Relaxed structures: Pmmn Ag3Sn(001) on Fm-3m TaN(100)

2 cells of Ag3Sn(001) on 6 of TaN(100), with [010] along [011]; the film is strained by +3.1% and −2.3% in the plane and −0.5% along its normal. The learned potential PET-MAD placed the film on the substrate, for up to three pairs of terminations. DFT then relaxed up to 6 Å on each side of the interface, with the rest of the substrate held and the rest of the film rigid, and the same atoms of each slab alone.

The interface (36 Ag, 36 N, 12 Sn and 36 Ta atoms), relaxed in r2SCAN+rVV10:
120
Lattice="6.2063 0 0 0 9.3095 0 0 0 40.96" pbc="T T F"
N 2.826 3.003 6.695
N 5.929 3.003 6.695
N 2.826 6.106 6.695
N 5.929 6.106 6.695
N 2.826 9.209 6.695
N 5.929 9.209 6.695
Ta 1.272 1.448 7.057
Ta 4.376 1.448 7.057
Ta 1.272 4.551 7.057
Ta 4.376 4.551 7.057
Ta 1.272 7.654 7.057
Ta 4.376 7.654 7.057
Ta 2.865 3.025 8.982
Ta 5.969 3.025 8.982
Ta 2.865 6.128 8.982
Ta 5.969 6.128 8.982
Ta 2.865 9.231 8.982
Ta 5.969 9.231 8.982
N 1.314 1.476 9.233
N 4.418 1.476 9.233
N 1.314 4.58 9.233
N 4.418 4.58 9.233
N 1.314 7.683 9.233
N 4.418 7.683 9.233
N 2.802 3.011 11.237
N 5.905 3.011 11.237
N 2.802 6.114 11.237
N 5.905 6.114 11.237
N 2.802 9.217 11.237
N 5.905 9.217 11.237
Ta 1.259 1.462 11.448
Ta 4.362 1.462 11.448
Ta 1.259 4.565 11.448
Ta 4.362 4.565 11.448
Ta 1.259 7.668 11.448
Ta 4.362 7.668 11.448
Ta 2.936 2.977 13.439
Ta 2.94 6.213 13.437
Ta 6.136 9.251 13.428
Ta 5.897 3.122 13.463
Ta 5.897 6.075 13.466
Ta 2.784 9.253 13.487
N 4.47 1.402 13.669
N 1.299 1.608 13.654
N 1.369 4.596 13.656
N 4.337 4.598 13.707
N 1.305 7.587 13.654
N 4.467 7.793 13.665
N 2.905 2.938 15.704
N 5.916 3.105 15.688
N 5.909 6.071 15.687
N 2.905 6.243 15.704
N 6.102 9.245 15.665
N 2.802 9.242 15.781
Ta 4.491 1.372 15.915
Ta 1.26 1.571 15.888
Ta 1.366 4.591 15.909
Ta 4.269 4.587 15.932
Ta 1.253 7.598 15.887
Ta 4.491 7.806 15.903
Ta 5.91 3.027 17.94
Ta 2.774 3.153 17.948
Ta 2.777 6.033 17.948
Ta 5.92 6.162 17.938
Ta 5.897 9.249 17.948
N 1.335 1.44 17.978
N 1.342 7.751 17.968
Ta 3.013 9.256 18.04
N 4.345 1.579 18.107
N 4.409 4.596 18.14
N 4.343 7.612 18.089
N 1.184 4.592 18.182
Sn 0.007 2.298 20.711
Ag 3.074 2.267 20.701
Sn 0.006 6.943 20.698
Ag 3.076 6.974 20.689
Ag 1.556 9.273 21.099
Ag 4.688 9.273 21.08
Ag 1.679 4.622 21.2
Ag 4.601 4.622 21.222
Ag 1.523 2.269 23.104
Ag 4.649 2.269 23.08
Ag 1.521 6.97 23.098
Ag 4.651 6.969 23.076
Ag 6.201 4.619 23.747
Sn 3.098 4.621 23.826
Sn 3.105 9.273 23.76
Ag 6.195 9.274 23.834
Ag 3.09 2.292 25.62
Sn 6.194 2.292 25.609
Ag 3.09 6.947 25.62
Sn 6.194 6.947 25.609
Ag 1.536 4.622 26.447
Ag 4.641 4.619 26.446
Ag 1.536 9.277 26.447
Ag 4.641 9.274 26.446
Ag 1.539 2.291 28.143
Ag 4.641 2.294 28.144
Ag 1.539 6.945 28.143
Ag 4.641 6.949 28.144
Sn 3.089 4.619 28.981
Ag 6.192 4.62 28.968
Sn 3.089 9.273 28.981
Ag 6.192 9.274 28.968
Sn 6.19 2.292 30.74
Sn 6.19 6.947 30.74
Ag 3.089 2.292 30.775
Ag 3.089 6.946 30.775
Ag 1.573 4.62 31.552
Ag 4.6 4.622 31.555
Ag 1.573 9.275 31.552
Ag 4.6 9.276 31.555
Ag 1.581 2.297 33.315
Ag 4.599 2.297 33.319
Ag 1.581 6.952 33.315
Ag 4.599 6.952 33.319
Ag 6.193 4.623 33.916
Ag 6.193 9.277 33.916
Sn 3.086 4.629 34.179
Sn 3.086 9.283 34.179

The strained slab of Pmmn Ag3Sn(001) alone (36 Ag and 12 Sn atoms), relaxed in r2SCAN+rVV10:
48
Lattice="6.2063 0 0 0 9.3095 0 0 0 26.88" pbc="T T F"
Sn 0.001 2.297 6.562
Sn 0.001 6.951 6.563
Ag 3.105 2.297 6.853
Ag 3.105 6.952 6.851
Ag 1.5 4.624 7.443
Ag 4.71 4.624 7.444
Ag 1.5 9.279 7.444
Ag 4.71 9.279 7.445
Ag 1.502 2.296 9.186
Ag 4.709 2.296 9.186
Ag 1.503 6.95 9.185
Ag 4.707 6.951 9.186
Sn 3.105 4.622 9.93
Sn 3.106 9.278 9.93
Ag 0.002 4.623 9.988
Ag 0.003 9.276 9.988
Sn 0.004 2.293 11.754
Ag 3.106 2.293 11.765
Sn 0.004 6.948 11.754
Ag 3.106 6.948 11.765
Ag 1.552 4.622 12.592
Ag 4.657 4.619 12.591
Ag 1.552 9.277 12.592
Ag 4.657 9.274 12.591
Ag 1.555 2.291 14.288
Ag 4.657 2.295 14.289
Ag 1.555 6.946 14.288
Ag 4.657 6.949 14.289
Ag 0.002 4.62 15.114
Sn 3.105 4.619 15.126
Ag 0.002 9.275 15.114
Sn 3.105 9.274 15.126
Sn -0.001 2.293 16.885
Ag 3.105 2.292 16.92
Sn -0.001 6.948 16.885
Ag 3.105 6.947 16.92
Ag 1.589 4.621 17.698
Ag 4.616 4.622 17.7
Ag 1.589 9.276 17.698
Ag 4.616 9.277 17.7
Ag 1.597 2.298 19.46
Ag 4.615 2.297 19.464
Ag 1.597 6.953 19.46
Ag 4.615 6.952 19.464
Ag 0.003 4.623 20.062
Ag 0.003 9.278 20.062
Sn 3.102 4.629 20.324
Sn 3.102 9.284 20.324
